Relaxed surfaces of Ba2CrO5 (C2/m)

Miller indices refer to the conventional cell with roughly a = 14.3 Å, b = 5.9 Å, c = 7.3 Å, beta = 117.1°. A slab's termination, or an adsorbate's site, needn't be the most stable one. Unless it was free, the lattice is the bulk crystal's, which may come from another functional.

A (001) slab (8 Ba, 4 Cr and 20 O atoms), relaxed in r2SCAN with the first 14 atoms held:
32
Lattice="5.9464 0 0 2.9732 7.2266 0 0 0 28.1682" pbc="T T F"
Ba 2.973 1.513 11.492
O 4.322 6.364 12.318
O 7.571 6.364 12.318
Ba 5.946 4.007 12.502
O 5.946 1.346 13.012
Cr 2.973 6.935 13.087
O 2.973 3.489 13.511
O 2.973 6.493 14.657
Cr 2.973 3.047 15.081
O 2.973 1.409 15.157
Ba 5.946 5.975 15.666
O 1.625 3.618 15.85
O 4.322 3.618 15.85
Ba 5.946 1.242 16.676
O 2.973 0.507 7.05
O 5.946 5.387 8.381
Cr 5.946 7.031 8.482
Ba 5.946 2.57 8.892
O 1.633 0.308 9.346
O 4.313 0.308 9.346
Ba 2.973 5.25 10.024
O 1.476 3.352 10.653
O 4.471 3.352 10.653
O 4.471 6.63 17.515
O 7.422 6.63 17.515
Ba 2.973 4.732 18.144
O 1.34 2.447 18.822
O 4.606 2.447 18.822
Ba 2.973 0.185 19.277
Cr 5.946 2.95 19.686
O 5.946 4.594 19.788
O 5.946 2.248 21.118

A (001) slab with H added as an adsorbate (8 Ba, 4 Cr, 1 H and 20 O atoms, net moment 1 μB), relaxed in r2SCAN with the first 23 atoms held:
33
Lattice="5.9464 0 0 2.9732 7.2266 0 0 0 28.1682" pbc="T T F"
O 2.973 0.507 5.8
O 5.946 5.387 7.131
Cr 5.946 7.031 7.232
Ba 5.946 2.57 7.642
O 1.633 0.308 8.096
O 4.313 0.308 8.096
Ba 2.973 5.25 8.774
O 1.476 3.352 9.403
O 4.471 3.352 9.403
Ba 2.973 1.513 10.242
O 4.322 6.364 11.068
O 7.571 6.364 11.068
Ba 5.946 4.007 11.252
O 5.946 1.346 11.762
Cr 2.973 6.935 11.837
O 2.973 3.489 12.261
O 2.973 6.493 13.407
Cr 2.973 3.047 13.831
O 2.973 1.409 13.907
Ba 5.946 5.975 14.416
O 1.625 3.618 14.6
O 4.322 3.618 14.6
Ba 5.946 1.242 15.426
O 7.568 6.497 16.362
O 4.45 6.353 16.512
H 3.482 6.458 16.608
Ba 2.771 4.182 17.024
O 4.65 2.318 17.549
O 1.404 1.991 17.586
Ba 3.22 0.036 18.237
Cr 6.041 2.607 18.526
O 6.35 4.242 18.665
O 5.878 1.713 19.857

A (001) slab with H added as an adsorbate (8 Ba, 4 Cr, 1 H and 20 O atoms, net moment 1 μB), relaxed in r2SCAN with the first 23 atoms held:
33
Lattice="5.9464 0 0 2.9732 7.2266 0 0 0 28.1682" pbc="T T F"
O 2.973 0.507 5.8
O 5.946 5.387 7.131
Cr 5.946 7.031 7.232
Ba 5.946 2.57 7.642
O 1.633 0.308 8.096
O 4.313 0.308 8.096
Ba 2.973 5.25 8.774
O 1.476 3.352 9.403
O 4.471 3.352 9.403
Ba 2.973 1.513 10.242
O 4.322 6.364 11.068
O 7.571 6.364 11.068
Ba 5.946 4.007 11.252
O 5.946 1.346 11.762
Cr 2.973 6.935 11.837
O 2.973 3.489 12.261
O 2.973 6.493 13.407
Cr 2.973 3.047 13.831
O 2.973 1.409 13.907
Ba 5.946 5.975 14.416
O 1.625 3.618 14.6
O 4.322 3.618 14.6
Ba 5.946 1.242 15.426
O 4.483 6.649 16.276
O 7.414 6.591 16.29
Ba 3.024 4.733 16.893
O 4.478 2.427 17.347
O 1.203 2.502 17.855
Ba 2.999 0.284 18.018
Cr 5.654 2.65 18.573
O 5.262 4.428 19.017
O 5.265 1.58 19.72
H 5.38 4.535 19.967

A (001) slab (8 Ba, 4 Cr and 20 O atoms), relaxed in HSE06+D4 with the first 23 atoms held:
32
Lattice="5.9464 0 0 2.9732 7.2266 0 0 0 28.1682" pbc="T T F"
O 2.973 0.507 5.8
O 5.946 5.387 7.131
Cr 5.946 7.031 7.232
Ba 5.946 2.57 7.642
O 1.633 0.308 8.096
O 4.313 0.308 8.096
Ba 2.973 5.25 8.774
O 1.476 3.352 9.403
O 4.471 3.352 9.403
Ba 2.973 1.513 10.242
O 4.322 6.364 11.068
O 7.571 6.364 11.068
Ba 5.946 4.007 11.252
O 5.946 1.346 11.762
Cr 2.973 6.935 11.837
O 2.973 3.489 12.261
O 2.973 6.493 13.407
Cr 2.973 3.047 13.831
O 2.973 1.409 13.907
Ba 5.946 5.975 14.416
O 1.625 3.618 14.6
O 4.322 3.618 14.6
Ba 5.946 1.242 15.426
O 4.472 6.635 16.242
O 7.421 6.635 16.242
Ba 2.973 4.757 16.865
O 1.329 2.464 17.544
O 4.617 2.464 17.544
Ba 2.973 0.2 17.974
Cr 5.946 2.966 18.4
O 5.946 4.594 18.509
O 5.946 2.269 19.815
